Relaxed structures from a DFT study of an adatom of Si on free-standing monolayer 2H-MoS2

They can include metastable forms and reference structures, such as a clean host or a free molecule. Learned potentials proposed many of the starting structures, and made any amorphous part.

A slab (Mo36S72Si, charge +2), relaxed in r2SCAN+rVV10:
109
Lattice="19.0338 0 0 -9.5169 16.4837 0 0 0 19" pbc="T T F"
S 6.342 1.834 7.24
S 9.517 1.833 7.226
S 12.692 1.834 7.24
S 4.76 4.574 7.24
S 7.931 4.578 7.223
S 11.103 4.578 7.223
S 14.274 4.574 7.24
S -3.174 7.319 7.234
S 0 7.308 7.242
S 3.174 7.319 7.234
S 6.346 7.325 7.226
S 9.517 7.325 7.223
S 12.688 7.325 7.226
S -4.764 10.075 7.234
S -1.589 10.071 7.231
S 1.59 10.071 7.231
S 4.765 10.075 7.234
S 7.935 10.074 7.24
S 11.099 10.074 7.24
S -3.187 12.829 7.242
S 0 12.824 7.231
S 3.188 12.829 7.242
S -1.591 15.572 7.234
S 1.591 15.572 7.234
S 0 1.813 7.33
S 3.171 1.83 7.272
S 15.863 1.83 7.272
S -1.591 4.556 7.266
S 1.591 4.556 7.266
S -6.366 12.827 7.266
S 6.366 12.827 7.266
S 9.517 12.822 7.272
S -7.946 15.576 7.33
S -4.775 15.582 7.266
S 4.776 15.582 7.266
S 7.947 15.576 7.33
Mo 6.352 0.006 8.803
Mo 9.517 0.004 8.787
Mo 12.682 0.006 8.803
Mo 4.773 2.755 8.814
Mo 7.936 2.751 8.786
Mo 11.098 2.751 8.786
Mo 14.261 2.755 8.814
Mo 0 5.484 8.814
Mo 3.182 5.497 8.803
Mo 6.351 5.496 8.786
Mo 9.517 5.494 8.779
Mo 12.683 5.496 8.786
Mo 15.852 5.497 8.803
Mo -1.588 8.238 8.79
Mo 1.589 8.238 8.79
Mo 4.762 8.239 8.787
Mo 7.932 8.235 8.786
Mo 11.102 8.235 8.786
Mo 14.272 8.239 8.787
Mo -3.176 10.988 8.79
Mo 0 10.989 8.785
Mo 3.176 10.988 8.79
Mo 6.347 10.979 8.803
Mo 9.517 10.972 8.814
Mo 12.687 10.979 8.803
Mo -4.767 13.741 8.814
Mo -1.588 13.739 8.79
Mo 1.588 13.739 8.79
Mo 4.767 13.741 8.814
Mo 0 0 8.897
Mo 3.188 0.028 8.85
Mo 15.846 0.028 8.85
Mo 1.619 2.746 8.85
Mo 17.416 2.746 8.85
Mo 7.948 13.709 8.85
Mo 11.086 13.709 8.85
S 9.517 1.835 10.343
S 7.938 4.582 10.341
S 11.096 4.582 10.341
S -3.178 7.335 10.349
S 3.178 7.335 10.349
S 6.349 7.323 10.343
S 9.517 7.317 10.341
S 12.686 7.323 10.343
S -4.753 10.063 10.349
S -1.585 10.073 10.343
S 1.585 10.073 10.343
S 4.754 10.063 10.349
S 0 12.819 10.343
S -1.575 15.568 10.349
S 1.575 15.568 10.349
S 6.37 1.84 10.358
S 12.664 1.84 10.358
S 0 1.908 10.447
S 3.223 1.86 10.404
S 15.812 1.86 10.404
S -1.605 4.606 10.375
S 1.606 4.606 10.375
S 4.779 4.596 10.358
S 14.255 4.596 10.358
S 0 7.332 10.352
S 7.926 10.046 10.358
S 11.108 10.046 10.358
S -6.33 12.79 10.375
S -3.167 12.817 10.352
S 3.167 12.817 10.352
S 6.33 12.79 10.376
S 9.517 12.762 10.404
S -7.864 15.529 10.446
S 7.865 15.529 10.446
S -4.725 15.57 10.375
S 4.725 15.57 10.375
Si 0 -0.001 11.777

A slab (Mo36S72Si, net moment 2 μB), relaxed in r2SCAN+rVV10:
109
Lattice="19.0338 0 0 -9.5169 16.4837 0 0 0 19" pbc="T T F"
S 0.004 1.841 6.857
S 3.174 1.832 6.864
S 6.346 1.831 6.865
S 9.517 1.831 6.865
S 12.69 1.832 6.865
S 15.861 1.841 6.857
S -1.585 4.579 6.867
S 1.587 4.581 6.865
S 4.759 4.579 6.865
S 7.931 4.578 6.864
S 11.104 4.579 6.865
S 14.275 4.581 6.865
S -3.172 7.326 6.867
S 0 7.326 6.867
S 3.172 7.326 6.866
S 6.345 7.325 6.864
S 9.517 7.325 6.864
S 12.69 7.326 6.866
S -4.758 10.073 6.867
S -1.586 10.073 6.868
S 1.586 10.073 6.867
S 4.757 10.072 6.865
S 7.931 10.072 6.863
S 11.105 10.071 6.864
S -6.344 12.821 6.867
S -3.171 12.82 6.867
S 0 12.82 6.867
S 3.172 12.821 6.867
S 6.338 12.814 6.855
S 9.525 12.814 6.855
S -7.921 15.565 6.856
S -4.756 15.567 6.865
S -1.586 15.567 6.866
S 1.584 15.567 6.865
S 4.751 15.566 6.858
S 7.932 15.569 6.879
Mo 0.025 0.014 8.408
Mo 3.175 -0.001 8.42
Mo 6.346 0 8.422
Mo 9.517 0 8.422
Mo 12.688 -0.002 8.42
Mo 15.84 0.014 8.409
Mo -1.585 2.744 8.421
Mo 4.76 2.748 8.42
Mo 7.931 2.747 8.421
Mo 11.103 2.747 8.42
Mo 14.277 2.75 8.42
Mo 1.587 2.75 8.42
Mo -3.172 5.495 8.422
Mo 0.001 5.495 8.422
Mo 3.174 5.495 8.421
Mo 6.345 5.494 8.42
Mo 9.517 5.494 8.42
Mo 12.689 5.495 8.421
Mo -4.758 8.242 8.423
Mo -1.586 8.242 8.423
Mo 1.586 8.242 8.423
Mo 4.759 8.241 8.421
Mo 7.931 8.241 8.419
Mo 11.103 8.241 8.421
Mo -6.345 10.988 8.422
Mo -3.172 10.989 8.423
Mo 0 10.989 8.423
Mo 3.173 10.989 8.422
Mo 6.343 10.988 8.418
Mo 9.52 10.988 8.418
Mo -7.933 13.738 8.419
Mo -4.757 13.736 8.422
Mo -1.586 13.736 8.423
Mo 1.586 13.737 8.422
Mo 4.762 13.738 8.42
Mo 7.931 13.709 8.407
S 0.005 1.832 9.978
S 3.175 1.832 9.976
S 6.345 1.832 9.977
S 9.517 1.832 9.977
S 12.689 1.832 9.976
S 15.859 1.832 9.977
S -1.586 4.576 9.977
S 1.588 4.58 9.978
S 4.76 4.579 9.977
S 7.931 4.579 9.976
S 11.103 4.579 9.977
S 14.275 4.58 9.977
S -3.172 7.326 9.979
S 0 7.326 9.979
S 3.173 7.326 9.977
S 6.346 7.325 9.976
S 9.517 7.325 9.976
S 12.689 7.326 9.978
S -4.759 10.073 9.979
S -1.586 10.073 9.979
S 1.587 10.074 9.979
S 4.759 10.073 9.976
S 7.931 10.072 9.975
S 11.103 10.072 9.977
S -6.347 12.822 9.976
S -3.172 12.821 9.979
S 0.001 12.821 9.979
S 3.176 12.822 9.977
S 6.348 12.817 9.976
S 9.515 12.817 9.976
S -7.928 15.571 9.977
S -4.757 15.568 9.977
S -1.586 15.568 9.978
S 1.586 15.568 9.978
S 4.758 15.57 9.976
S 7.933 15.566 9.984
Si 7.941 15.555 12.145

A slab (Mo36S72Si, net moment 2 μB), relaxed in r2SCAN+rVV10:
109
Lattice="19.0338 0 0 -9.5169 16.4837 0 0 0 19" pbc="T T F"
S 3.18 1.831 7.05
S 6.349 1.83 7.049
S 1.59 4.585 7.05
S 4.764 4.581 7.047
S 3.174 7.33 7.049
S 4.741 15.557 7.036
S 0.012 1.837 7.051
S 9.519 1.832 7.052
S 12.69 1.835 7.055
S 15.868 1.84 7.075
S -1.584 4.582 7.059
S 7.936 4.581 7.052
S 11.107 4.581 7.061
S 14.272 4.573 7.066
S -3.175 7.32 7.065
S -0.002 7.327 7.055
S 6.35 7.329 7.051
S 9.521 7.328 7.058
S 12.69 7.325 7.064
S -4.762 10.071 7.063
S -1.591 10.07 7.057
S 1.583 10.073 7.051
S 4.76 10.074 7.051
S 7.935 10.075 7.06
S 11.102 10.074 7.064
S -6.352 12.821 7.065
S -3.177 12.818 7.057
S -0.005 12.817 7.052
S 3.169 12.817 7.051
S 6.349 12.819 7.055
S 9.51 12.82 7.067
S -7.926 15.568 7.06
S -4.758 15.565 7.056
S -1.588 15.565 7.052
S 1.582 15.566 7.051
S 7.942 15.568 7.074
Mo 0.023 0.029 8.617
Mo 3.178 0.001 8.613
Mo 6.346 0 8.608
Mo 12.684 0.001 8.606
Mo 4.766 2.75 8.604
Mo 7.933 2.748 8.606
Mo 11.1 2.746 8.613
Mo 14.259 2.747 8.619
Mo -1.548 2.753 8.616
Mo 1.601 2.755 8.606
Mo 0.004 5.498 8.612
Mo 3.179 5.499 8.604
Mo 6.348 5.496 8.605
Mo 9.518 5.496 8.613
Mo 12.69 5.495 8.622
Mo 15.863 5.488 8.623
Mo -4.759 8.241 8.62
Mo -1.587 8.241 8.615
Mo 1.587 8.243 8.608
Mo 4.76 8.242 8.606
Mo 7.933 8.241 8.612
Mo 11.102 8.241 8.619
Mo -6.346 10.989 8.62
Mo -3.174 10.988 8.615
Mo -0.002 10.987 8.609
Mo 3.17 10.987 8.607
Mo 6.343 10.986 8.613
Mo 9.518 10.989 8.621
Mo -4.76 13.736 8.615
Mo -1.588 13.735 8.61
Mo 1.581 13.733 8.606
Mo 4.757 13.73 8.606
Mo 7.923 13.723 8.619
Mo 11.098 13.74 8.623
Mo -0.003 16.482 8.607
Mo 6.316 16.465 8.587
S 0.032 1.85 10.176
S 3.186 1.838 10.164
S 6.348 1.833 10.162
S 9.512 1.829 10.165
S 12.675 1.829 10.175
S 15.912 1.794 10.219
S -1.575 4.583 10.174
S 1.599 4.587 10.163
S 4.763 4.581 10.16
S 7.93 4.579 10.164
S 11.099 4.577 10.171
S 14.274 4.577 10.18
S -3.171 7.325 10.174
S 0.004 7.329 10.167
S 3.176 7.327 10.161
S 6.345 7.325 10.164
S 9.515 7.325 10.172
S 12.688 7.327 10.177
S -4.758 10.074 10.174
S -1.586 10.073 10.169
S 1.586 10.073 10.164
S 4.754 10.07 10.164
S 7.928 10.07 10.171
S 11.103 10.072 10.176
S -6.345 12.822 10.174
S -3.172 12.82 10.169
S -0.002 12.819 10.165
S 3.169 12.817 10.161
S 6.335 12.809 10.174
S 9.514 12.82 10.179
S -7.921 15.574 10.174
S -4.754 15.57 10.168
S -1.587 15.567 10.164
S 1.582 15.566 10.161
S 4.743 15.558 10.16
S 7.923 15.63 10.221
Si 16.603 0.437 11.964

A slab (Mo36S72Si, net moment 2 μB), relaxed in r2SCAN+rVV10:
109
Lattice="19.0338 0 0 -9.5169 16.4837 0 0 0 19" pbc="T T F"
S 6.338 1.829 7.247
S 9.518 1.829 7.235
S 12.698 1.829 7.248
S 4.754 4.571 7.24
S 7.929 4.573 7.227
S 11.106 4.573 7.227
S 14.281 4.57 7.241
S -3.169 7.324 7.229
S 0 7.316 7.238
S 3.17 7.324 7.228
S 6.342 7.321 7.22
S 9.518 7.321 7.218
S 12.693 7.321 7.221
S -4.757 10.076 7.226
S -1.585 10.076 7.228
S 1.587 10.076 7.227
S 4.758 10.076 7.225
S 7.929 10.071 7.222
S 11.106 10.072 7.222
S -6.349 12.825 7.242
S -3.178 12.829 7.239
S 0.001 12.826 7.233
S 3.18 12.83 7.239
S 6.35 12.823 7.24
S 9.518 12.828 7.247
S -1.589 15.571 7.241
S 1.591 15.571 7.241
S 0.001 1.816 7.339
S 3.168 1.824 7.274
S 15.867 1.825 7.275
S -1.585 4.566 7.259
S 1.586 4.568 7.257
S -7.935 15.579 7.304
S -4.771 15.58 7.264
S 4.774 15.581 7.266
S 7.937 15.579 7.305
Mo 6.35 -0.001 8.807
Mo 9.518 0 8.794
Mo 12.685 -0.001 8.807
Mo 7.933 2.748 8.791
Mo 11.102 2.748 8.791
Mo 1.617 2.768 8.843
Mo 4.764 2.752 8.813
Mo 14.272 2.752 8.815
Mo 17.416 2.763 8.847
Mo -3.176 5.503 8.797
Mo 0.001 5.497 8.812
Mo 3.178 5.504 8.796
Mo 6.347 5.495 8.783
Mo 9.518 5.493 8.778
Mo 12.688 5.495 8.784
Mo -4.759 8.243 8.779
Mo -1.586 8.246 8.785
Mo 1.587 8.246 8.785
Mo 4.76 8.243 8.778
Mo 7.931 8.237 8.774
Mo 11.104 8.237 8.774
Mo -3.172 10.99 8.785
Mo 0.001 10.991 8.784
Mo 3.173 10.99 8.785
Mo 6.344 10.982 8.785
Mo 9.517 10.973 8.782
Mo 12.691 10.982 8.786
Mo -7.921 13.716 8.811
Mo -4.761 13.735 8.805
Mo -1.585 13.737 8.792
Mo 1.587 13.738 8.792
Mo 4.763 13.735 8.805
Mo 7.921 13.714 8.808
Mo 3.185 0.012 8.851
Mo 15.852 0.017 8.853
Mo 9.518 16.468 8.859
S 9.517 1.834 10.347
S 7.935 4.584 10.339
S 11.1 4.584 10.339
S -3.176 7.34 10.343
S 0.001 7.341 10.348
S 3.177 7.34 10.342
S 6.348 7.328 10.334
S 9.517 7.324 10.33
S 12.687 7.329 10.334
S -4.756 10.068 10.339
S -1.585 10.077 10.34
S 1.587 10.077 10.34
S 4.757 10.068 10.338
S 7.93 10.058 10.336
S 11.104 10.058 10.336
S -3.167 12.814 10.349
S 0.001 12.818 10.345
S 3.169 12.814 10.349
S 6.36 1.836 10.359
S 12.675 1.836 10.36
S 3.203 1.85 10.398
S 15.832 1.851 10.404
S -1.604 4.62 10.374
S 1.605 4.62 10.374
S 4.77 4.596 10.353
S 14.265 4.597 10.355
S -6.331 12.794 10.364
S 6.332 12.793 10.364
S 9.517 12.781 10.353
S -7.882 15.531 10.426
S 7.881 15.53 10.432
S -4.73 15.56 10.377
S -1.577 15.564 10.354
S 1.578 15.564 10.354
S 4.732 15.561 10.376
S -0.001 2.038 10.604
Si -0.031 0.234 11.782

A slab (Mo36S72Si), relaxed in r2SCAN+rVV10:
109
Lattice="19.0338 0 0 -9.5169 16.4837 0 0 0 19" pbc="T T F"
S 0.013 1.838 7.078
S 3.175 1.831 7.098
S 6.348 1.83 7.1
S 9.522 1.832 7.108
S 12.697 1.833 7.123
S -1.589 4.576 7.112
S 1.588 4.581 7.098
S 4.763 4.581 7.097
S 7.935 4.58 7.105
S 11.106 4.577 7.118
S 14.27 4.564 7.13
S -3.178 7.313 7.119
S -0.004 7.327 7.103
S 3.174 7.329 7.1
S 6.348 7.328 7.105
S 9.518 7.326 7.113
S 12.688 7.322 7.119
S -4.765 10.069 7.115
S -1.593 10.069 7.107
S 1.585 10.073 7.103
S 4.762 10.076 7.108
S 7.931 10.076 7.118
S 11.099 10.074 7.119
S -6.358 12.821 7.119
S -3.179 12.816 7.107
S -0.003 12.818 7.103
S 3.174 12.82 7.107
S 6.351 12.826 7.123
S 9.502 12.823 7.13
S -7.934 15.566 7.112
S -4.759 15.563 7.103
S -1.586 15.566 7.103
S 1.587 15.569 7.107
S 4.765 15.571 7.117
S 15.862 1.82 7.161
S 7.922 15.573 7.161
Mo 3.177 0.002 8.658
Mo 6.344 -0.001 8.657
Mo 9.514 -0.001 8.661
Mo 0.013 0.055 8.66
Mo -1.532 2.73 8.66
Mo 1.589 2.748 8.656
Mo 4.762 2.749 8.652
Mo 7.931 2.747 8.659
Mo 11.1 2.745 8.674
Mo 14.259 2.743 8.692
Mo 0.005 5.497 8.658
Mo 3.176 5.496 8.652
Mo 6.345 5.494 8.658
Mo 9.515 5.493 8.668
Mo 12.686 5.493 8.679
Mo 15.856 5.482 8.679
Mo -1.587 8.239 8.665
Mo 1.585 8.241 8.657
Mo 4.758 8.241 8.659
Mo 7.93 8.24 8.668
Mo 11.101 8.24 8.673
Mo 14.273 8.239 8.674
Mo -3.176 10.987 8.666
Mo -0.003 10.987 8.659
Mo 3.17 10.986 8.661
Mo 6.341 10.987 8.674
Mo 9.515 10.986 8.679
Mo 12.686 10.988 8.674
Mo -4.761 13.736 8.665
Mo -1.589 13.734 8.659
Mo 1.581 13.733 8.66
Mo 4.751 13.734 8.673
Mo 7.92 13.723 8.692
Mo 11.09 13.738 8.679
Mo 3.167 16.477 8.673
Mo 6.318 16.468 8.716
S 0.015 1.84 10.249
S 3.18 1.836 10.212
S 6.343 1.831 10.211
S 9.508 1.827 10.22
S 12.673 1.823 10.24
S -1.565 4.572 10.216
S 1.594 4.583 10.212
S 4.759 4.578 10.21
S 7.926 4.577 10.218
S 11.095 4.578 10.23
S 14.266 4.584 10.243
S -3.17 7.321 10.226
S 0.004 7.326 10.217
S 3.172 7.324 10.212
S 6.341 7.322 10.218
S 9.513 7.323 10.226
S 12.686 7.328 10.231
S -4.758 10.073 10.227
S -1.586 10.072 10.219
S 1.583 10.07 10.214
S 4.751 10.067 10.221
S 7.927 10.066 10.23
S 11.104 10.069 10.232
S -6.347 12.824 10.226
S -3.173 12.82 10.219
S -0.005 12.817 10.216
S 3.16 12.812 10.222
S 6.33 12.81 10.24
S 9.517 12.809 10.243
S 4.719 15.545 10.24
S -7.926 15.588 10.216
S -4.757 15.57 10.217
S -1.59 15.566 10.214
S 1.573 15.56 10.222
S 15.908 1.835 10.316
S 7.958 15.606 10.316
Si 16.561 0.403 11.922

A slab (Mo36S72Si, charge +1, net moment 1 μB), relaxed in r2SCAN+rVV10:
109
Lattice="19.0338 0 0 -9.5169 16.4837 0 0 0 19" pbc="T T F"
S 3.174 1.834 7.137
S 6.347 1.833 7.128
S 9.521 1.833 7.135
S 1.589 4.578 7.137
S 4.762 4.58 7.127
S 7.933 4.58 7.128
S 11.105 4.577 7.139
S -3.173 7.314 7.143
S 0.001 7.324 7.134
S 3.175 7.327 7.128
S 6.347 7.327 7.128
S 9.518 7.326 7.131
S 12.689 7.323 7.137
S -4.761 10.071 7.135
S -1.586 10.071 7.132
S 1.589 10.075 7.131
S 4.762 10.075 7.135
S 7.931 10.074 7.139
S 11.101 10.074 7.137
S -6.355 12.825 7.142
S -3.174 12.821 7.132
S 0.005 12.823 7.134
S 3.182 12.824 7.146
S -4.759 15.569 7.133
S -1.583 15.569 7.131
S 1.595 15.574 7.146
S 0.005 1.833 7.153
S 12.694 1.832 7.156
S 15.864 1.819 7.207
S -1.583 4.569 7.155
S 14.272 4.565 7.156
S 6.348 12.824 7.156
S 9.504 12.824 7.156
S -7.937 15.575 7.155
S 4.776 15.577 7.181
S 7.922 15.575 7.207
Mo 0.019 0.029 8.726
Mo 3.181 0.004 8.697
Mo 6.347 0.002 8.686
Mo 9.515 0.002 8.693
Mo 12.683 0.003 8.718
Mo -1.551 2.748 8.727
Mo 7.931 2.749 8.686
Mo 11.096 2.75 8.702
Mo 1.598 2.754 8.704
Mo 4.765 2.751 8.686
Mo 14.252 2.751 8.728
Mo 0.009 5.499 8.697
Mo 3.179 5.497 8.686
Mo 6.347 5.495 8.683
Mo 9.515 5.495 8.689
Mo 12.684 5.497 8.701
Mo 15.861 5.487 8.708
Mo -1.585 8.24 8.691
Mo 1.589 8.242 8.686
Mo 4.761 8.24 8.686
Mo 7.931 8.239 8.689
Mo 11.102 8.24 8.691
Mo 14.274 8.24 8.693
Mo -3.173 10.988 8.688
Mo 0.001 10.988 8.687
Mo 3.174 10.986 8.693
Mo 6.344 10.981 8.702
Mo 9.517 10.983 8.701
Mo 12.687 10.988 8.693
Mo -4.759 13.738 8.691
Mo -1.586 13.737 8.687
Mo 1.588 13.737 8.697
Mo 4.759 13.728 8.718
Mo 7.923 13.714 8.728
Mo 11.097 13.739 8.708
Mo 6.336 16.478 8.77
S 6.348 1.834 10.242
S 9.505 1.833 10.25
S 4.765 4.582 10.242
S 7.928 4.58 10.243
S 0.006 7.334 10.248
S 3.176 7.327 10.243
S 6.345 7.322 10.243
S 9.515 7.324 10.246
S -4.757 10.074 10.247
S -1.586 10.074 10.244
S 1.585 10.07 10.245
S -3.171 12.82 10.244
S -0.004 12.818 10.246
S -4.748 15.569 10.248
S -1.589 15.567 10.245
S 3.192 1.838 10.252
S 12.659 1.838 10.277
S 0.035 1.851 10.287
S 15.879 1.883 10.324
S -1.568 4.598 10.264
S 1.602 4.592 10.252
S 11.092 4.586 10.254
S 14.261 4.598 10.269
S -3.171 7.33 10.252
S 12.685 7.332 10.251
S 4.755 10.061 10.25
S 7.932 10.059 10.254
S 11.107 10.066 10.251
S -6.34 12.819 10.252
S 3.161 12.806 10.26
S 6.336 12.791 10.277
S 9.527 12.798 10.269
S 4.714 15.542 10.293
S -7.904 15.573 10.264
S 1.568 15.564 10.26
S 7.985 15.557 10.323
Si 16.314 0.26 11.873

A slab (Mo36S72Si, charge +1, net moment 1 μB), relaxed in r2SCAN+rVV10:
109
Lattice="19.0338 0 0 -9.5169 16.4837 0 0 0 19" pbc="T T F"
S 3.159 1.834 7.33
S 6.336 1.834 7.286
S 9.517 1.832 7.271
S 12.698 1.834 7.286
S 15.875 1.835 7.329
S -1.584 4.554 7.321
S 1.585 4.553 7.322
S 4.753 4.573 7.288
S 7.929 4.576 7.268
S 11.106 4.576 7.268
S 14.281 4.573 7.287
S -3.169 7.319 7.278
S 0.001 7.309 7.289
S 3.17 7.319 7.278
S 6.343 7.321 7.268
S 9.517 7.322 7.264
S 12.692 7.322 7.268
S -4.76 10.073 7.272
S -1.587 10.071 7.272
S 1.588 10.071 7.272
S 4.762 10.073 7.272
S 7.932 10.07 7.275
S 11.103 10.07 7.275
S -6.359 12.823 7.293
S -3.183 12.828 7.279
S 0.001 12.824 7.271
S 3.185 12.828 7.28
S 6.361 12.823 7.293
S 9.518 12.817 7.3
S -4.773 15.583 7.303
S -1.589 15.572 7.275
S 1.591 15.572 7.275
S 4.774 15.583 7.303
S 0 1.82 7.392
S -7.938 15.57 7.355
S 7.942 15.572 7.356
Mo 6.353 0.002 8.843
Mo 9.518 0.002 8.829
Mo 12.683 0.002 8.843
Mo 7.934 2.749 8.83
Mo 11.1 2.75 8.83
Mo 6.348 5.495 8.83
Mo 9.517 5.493 8.822
Mo 12.686 5.495 8.83
Mo -4.76 8.241 8.827
Mo -1.586 8.243 8.834
Mo 1.588 8.243 8.834
Mo 4.761 8.241 8.827
Mo 7.931 8.234 8.824
Mo 11.103 8.234 8.824
Mo -3.174 10.989 8.828
Mo 0.001 10.99 8.825
Mo 3.175 10.989 8.828
Mo 6.345 10.98 8.836
Mo 9.518 10.969 8.843
Mo 12.69 10.979 8.836
Mo -4.764 13.739 8.848
Mo -1.586 13.738 8.829
Mo 1.588 13.739 8.829
Mo 4.766 13.74 8.848
Mo 3.191 0.02 8.89
Mo 15.843 0.023 8.89
Mo 1.602 2.757 8.92
Mo 4.767 2.755 8.861
Mo 14.267 2.756 8.86
Mo 17.431 2.757 8.918
Mo 0 5.493 8.868
Mo 3.18 5.501 8.851
Mo 15.855 5.501 8.85
Mo 7.943 13.702 8.869
Mo 11.093 13.702 8.869
Mo -9.512 16.478 8.895
S 6.367 1.836 10.4
S 9.517 1.833 10.386
S 12.668 1.836 10.4
S 3.218 1.851 10.449
S 15.816 1.852 10.449
S -1.607 4.624 10.433
S 1.608 4.624 10.433
S 4.776 4.595 10.404
S 7.937 4.581 10.384
S 11.098 4.582 10.383
S 14.258 4.596 10.404
S -3.177 7.341 10.393
S 0.001 7.343 10.4
S 3.179 7.341 10.393
S 6.348 7.325 10.383
S 9.517 7.319 10.38
S 12.687 7.326 10.383
S 11.108 10.05 10.391
S -4.754 10.067 10.386
S -1.585 10.078 10.384
S 1.586 10.078 10.384
S 4.755 10.067 10.386
S 7.927 10.05 10.391
S -6.331 12.792 10.407
S -3.167 12.817 10.388
S 0.001 12.82 10.383
S 3.169 12.817 10.388
S 6.333 12.793 10.407
S 9.518 12.766 10.424
S -4.723 15.564 10.413
S -1.575 15.565 10.39
S 1.576 15.566 10.39
S 4.725 15.564 10.413
S -7.858 15.527 10.478
S 7.865 15.531 10.471
S -0.001 2.061 10.671
Si 0.003 0.08 11.736

A slab (Mo36S72Si, charge +2), relaxed in HSE06:
109
Lattice="18.902 0 0 -9.451 16.3696 0 0 0 19" pbc="T T F"
S 6.297 1.82 7.239
S 9.451 1.819 7.225
S 12.604 1.82 7.239
S 4.726 4.542 7.239
S 7.876 4.546 7.222
S 11.026 4.546 7.222
S 14.176 4.542 7.24
S -3.151 7.268 7.233
S 0 7.257 7.242
S 3.151 7.268 7.233
S 6.302 7.274 7.225
S 9.451 7.274 7.222
S 12.6 7.274 7.225
S -4.731 10.005 7.233
S -1.578 10.001 7.23
S 1.578 10.001 7.23
S 4.731 10.005 7.233
S 7.879 10.004 7.24
S 11.022 10.004 7.24
S -3.166 12.74 7.242
S 0 12.734 7.23
S 3.166 12.74 7.242
S -1.58 15.463 7.233
S 1.58 15.463 7.233
S 0 1.797 7.334
S 3.147 1.817 7.274
S 15.754 1.817 7.274
S -1.58 4.523 7.266
S 1.579 4.523 7.266
S -6.323 12.739 7.266
S 6.323 12.739 7.266
S 9.451 12.734 7.274
S -7.894 15.469 7.334
S -4.744 15.475 7.266
S 4.743 15.475 7.266
S 7.894 15.47 7.334
Mo 3.165 0.027 8.844
Mo 6.307 0.005 8.794
Mo 9.451 0.002 8.778
Mo 12.594 0.005 8.794
Mo 15.737 0.027 8.844
Mo 1.606 2.727 8.844
Mo 4.739 2.735 8.805
Mo 7.88 2.731 8.777
Mo 11.022 2.731 8.777
Mo 14.163 2.735 8.805
Mo 17.296 2.727 8.845
Mo 0 5.446 8.806
Mo 3.159 5.459 8.794
Mo 6.306 5.457 8.777
Mo 9.451 5.456 8.77
Mo 12.596 5.458 8.777
Mo 15.743 5.459 8.794
Mo -1.577 8.181 8.781
Mo 1.577 8.181 8.781
Mo 4.728 8.182 8.778
Mo 7.877 8.178 8.777
Mo 11.025 8.178 8.777
Mo 14.173 8.182 8.778
Mo -3.154 10.912 8.781
Mo 0 10.912 8.776
Mo 3.153 10.912 8.781
Mo 6.302 10.904 8.794
Mo 9.451 10.896 8.805
Mo 12.599 10.904 8.794
Mo -4.734 13.645 8.806
Mo -1.577 13.643 8.781
Mo 1.576 13.643 8.781
Mo 4.734 13.645 8.806
Mo 7.892 13.614 8.844
Mo 11.01 13.614 8.844
Mo 0 -0.001 8.896
S 6.326 1.827 10.341
S 9.451 1.822 10.326
S 12.576 1.827 10.341
S 4.746 4.564 10.341
S 7.883 4.55 10.324
S 11.019 4.55 10.324
S 14.156 4.564 10.341
S -3.156 7.284 10.333
S 0 7.282 10.335
S 3.156 7.284 10.333
S 6.304 7.272 10.326
S 9.451 7.266 10.324
S 12.598 7.273 10.326
S -4.72 9.993 10.333
S -1.574 10.003 10.326
S 1.574 10.003 10.326
S 4.72 9.993 10.333
S 7.87 9.977 10.341
S 11.031 9.977 10.341
S -3.144 12.728 10.335
S 0 12.73 10.326
S 3.144 12.727 10.335
S -1.564 15.459 10.332
S 1.564 15.459 10.332
S 3.202 1.848 10.388
S 15.7 1.848 10.389
S 0 1.897 10.433
S -1.594 4.576 10.36
S 1.594 4.576 10.36
S -6.285 12.7 10.36
S 6.284 12.699 10.36
S 9.451 12.672 10.388
S -7.807 15.42 10.433
S 7.806 15.419 10.433
S -4.69 15.461 10.36
S 4.69 15.461 10.36
Si 0 -0.001 11.778
